Relaxed surfaces of BiCrO3 (Pnma)

Miller indices refer to the conventional cell with roughly a = 5.5 Å, b = 7.7 Å, c = 5.4 Å. A slab's termination, or an adsorbate's site, needn't be the most stable one. Unless it was free, the lattice is the bulk crystal's, which may come from another functional.

A (100) slab with H added as an adsorbate (8 Bi, 8 Cr, 1 H and 24 O atoms, net moment 1 μB), relaxed in r2SCAN with the first 12 atoms held:
41
Lattice="5.402 0 0 0 7.7328 0 0 0 25.0743" pbc="T T F"
O 0.974 4.039 6.173
O 0.967 7.555 6.178
Bi 0.008 1.938 6.644
O 3.134 5.798 6.973
O 2.092 1.932 7.243
Cr 2.536 3.926 7.201
Bi 5.387 5.796 7.245
Cr 2.531 7.667 7.205
O 4.349 0.448 8.184
O 4.356 3.419 8.176
O 1.707 4.152 8.854
O 1.707 7.463 8.863
Bi 2.827 1.928 9.602
O 4.974 5.807 9.713
Cr 0.032 0.022 9.855
Cr 0.035 3.858 9.864
O 0.497 1.941 10.023
Bi 2.772 5.776 10.251
O 3.807 0.321 11.022
O 3.798 3.595 11.021
O 1.105 4.215 11.562
O 1.089 7.458 11.58
Bi 0.016 1.894 12.34
O 3.211 5.809 12.534
Cr 2.752 0.023 12.724
Cr 2.717 3.874 12.745
O 2.216 1.946 12.887
Bi 0.168 5.809 12.927
O 4.326 0.447 13.796
O 4.361 3.472 13.805
O 1.612 4.339 14.369
O 1.707 7.276 14.415
Bi 2.948 1.868 15.345
O 4.794 5.769 15.288
Cr 5.271 3.906 15.378
Cr 0.013 7.641 15.514
O 0.452 1.956 15.926
Bi 2.699 5.913 15.962
O 3.737 0.149 16.51
O 3.784 3.633 16.465
H 0.174 1.962 16.856

A (100) slab with H added as an adsorbate (8 Bi, 8 Cr, 1 H and 24 O atoms, net moment 1 μB), relaxed in r2SCAN with the first 12 atoms held:
41
Lattice="5.402 0 0 0 7.7328 0 0 0 25.0743" pbc="T T F"
O 0.974 4.039 6.173
O 0.967 7.555 6.178
Bi 0.008 1.938 6.644
O 3.134 5.798 6.973
O 2.092 1.932 7.243
Cr 2.536 3.926 7.201
Bi 5.387 5.796 7.245
Cr 2.531 7.667 7.205
O 4.349 0.448 8.184
O 4.356 3.419 8.176
O 1.707 4.152 8.854
O 1.707 7.463 8.863
Bi 2.843 1.926 9.6
O 4.97 5.808 9.697
Cr 0.032 0.019 9.87
Cr 0.045 3.863 9.885
O 0.5 1.939 10.071
Bi 2.735 5.781 10.218
O 3.807 0.319 11.016
O 3.807 3.586 10.994
O 1.131 4.235 11.549
O 1.088 7.452 11.596
Bi 0.064 1.887 12.388
O 3.252 5.802 12.512
Cr 2.763 3.865 12.654
Cr 2.789 7.729 12.71
O 2.303 1.927 12.87
Bi 0.053 5.88 13.014
O 4.438 0.257 13.706
O 4.434 3.63 13.705
O 1.681 4.206 14.382
O 1.831 7.315 14.53
H 2.414 4.198 15.043
Bi 2.767 1.838 15.343
Cr 5.206 3.829 15.401
O 4.897 5.819 15.459
Cr 0.099 0.054 15.574
O 0.529 2.012 15.633
Bi 2.845 6.22 16.241
O 3.56 3.73 16.28
O 3.845 0.277 16.66

A (100) slab with H added as an adsorbate (8 Bi, 8 Cr, 1 H and 24 O atoms, net moment 1 μB), relaxed in r2SCAN with the first 12 atoms held:
41
Lattice="5.402 0 0 0 7.7328 0 0 0 25.0743" pbc="T T F"
O 0.974 4.039 6.173
O 0.967 7.555 6.178
Bi 0.008 1.938 6.644
O 3.134 5.798 6.973
O 2.092 1.932 7.243
Cr 2.536 3.926 7.201
Bi 5.387 5.796 7.245
Cr 2.531 7.667 7.205
O 4.349 0.448 8.184
O 4.356 3.419 8.176
O 1.707 4.152 8.854
O 1.707 7.463 8.863
Bi 2.838 1.93 9.6
O 4.97 5.8 9.698
Cr 0.035 0.013 9.864
Cr 0.037 3.859 9.88
O 0.497 1.937 10.059
Bi 2.741 5.763 10.227
O 3.816 0.324 11.006
O 3.807 3.583 11.018
O 1.129 4.23 11.552
O 1.086 7.445 11.585
Bi 0.035 1.888 12.365
O 3.245 5.804 12.528
Cr 2.734 3.887 12.726
Cr 2.786 7.731 12.679
O 2.286 1.927 12.867
Bi 0.096 5.833 12.993
O 4.416 0.297 13.692
O 4.378 3.563 13.809
O 1.684 4.248 14.394
O 1.807 7.369 14.463
Bi 2.784 1.892 15.205
Cr 0.025 3.803 15.35
O 4.914 5.769 15.389
Cr 0.069 0.028 15.532
O 0.616 1.969 15.641
Bi 2.808 6.099 15.992
O 3.749 0.215 16.496
O 3.963 3.548 16.67
H 4.248 2.959 17.379

A (100) slab with H added as an adsorbate (8 Bi, 8 Cr, 1 H and 24 O atoms, net moment 1 μB), relaxed in r2SCAN with the first 12 atoms held:
41
Lattice="5.402 0 0 0 7.7328 0 0 0 25.0743" pbc="T T F"
O 0.974 4.039 6.173
O 0.967 7.555 6.178
Bi 0.008 1.938 6.644
O 3.134 5.798 6.973
O 2.092 1.932 7.243
Cr 2.536 3.926 7.201
Bi 5.387 5.796 7.245
Cr 2.531 7.667 7.205
O 4.349 0.448 8.184
O 4.356 3.419 8.176
O 1.707 4.152 8.854
O 1.707 7.463 8.863
Bi 2.839 1.929 9.598
O 4.971 5.803 9.702
Cr 0.045 0.012 9.887
Cr 0.031 3.855 9.86
O 0.498 1.938 10.055
Bi 2.738 5.818 10.227
O 3.816 0.309 11.026
O 3.807 3.556 11.003
O 1.092 4.164 11.573
O 1.145 7.396 11.556
Bi 0.039 1.981 12.362
O 3.246 5.808 12.525
Cr 2.778 3.883 12.717
Cr 2.759 7.728 12.693
O 2.285 1.937 12.897
Bi 0.094 5.691 12.995
O 4.437 3.626 13.681
O 4.407 0.335 13.77
O 1.781 4.331 14.438
O 1.761 7.395 14.486
Bi 2.744 1.883 15.244
Cr 5.312 0.081 15.391
O 4.874 5.829 15.37
Cr 0.11 3.855 15.549
O 0.581 1.886 15.672
Bi 2.765 5.938 15.92
O 3.734 0.21 16.441
O 3.867 3.652 16.689
H 4.037 3.325 17.578

A (100) slab (8 Bi, 8 Cr and 24 O atoms), relaxed in r2SCAN with the first 12 atoms held:
40
Lattice="5.402 0 0 0 7.7328 0 0 0 25.0743" pbc="T T F"
O 0.974 4.039 6.173
O 0.967 7.555 6.178
Bi 0.008 1.938 6.644
O 3.134 5.798 6.973
O 2.092 1.932 7.243
Cr 2.536 3.926 7.201
Bi 5.387 5.796 7.245
Cr 2.531 7.667 7.205
O 4.349 0.448 8.184
O 4.356 3.419 8.176
O 1.707 4.152 8.854
O 1.707 7.463 8.863
Bi 2.843 1.928 9.605
O 4.977 5.801 9.707
Cr 0.036 0.012 9.868
Cr 0.038 3.858 9.867
O 0.492 1.936 10.055
Bi 2.76 5.796 10.237
O 3.811 0.305 11.019
O 3.809 3.573 11.014
O 1.114 4.171 11.559
O 1.107 7.439 11.565
Bi 0.06 1.931 12.343
O 3.193 5.803 12.523
Cr 2.739 3.878 12.712
Cr 2.738 7.725 12.713
O 2.274 1.935 12.874
Bi 0.142 5.8 12.976
O 4.41 0.282 13.72
O 4.409 3.59 13.718
O 1.654 4.316 14.4
O 1.652 7.288 14.4
Bi 2.684 1.931 15.336
O 4.791 5.8 15.331
Cr 5.234 0.064 15.378
Cr 5.231 3.803 15.377
O 0.432 1.934 15.61
Bi 2.705 5.798 15.933
O 3.676 0.175 16.403
O 3.67 3.694 16.403
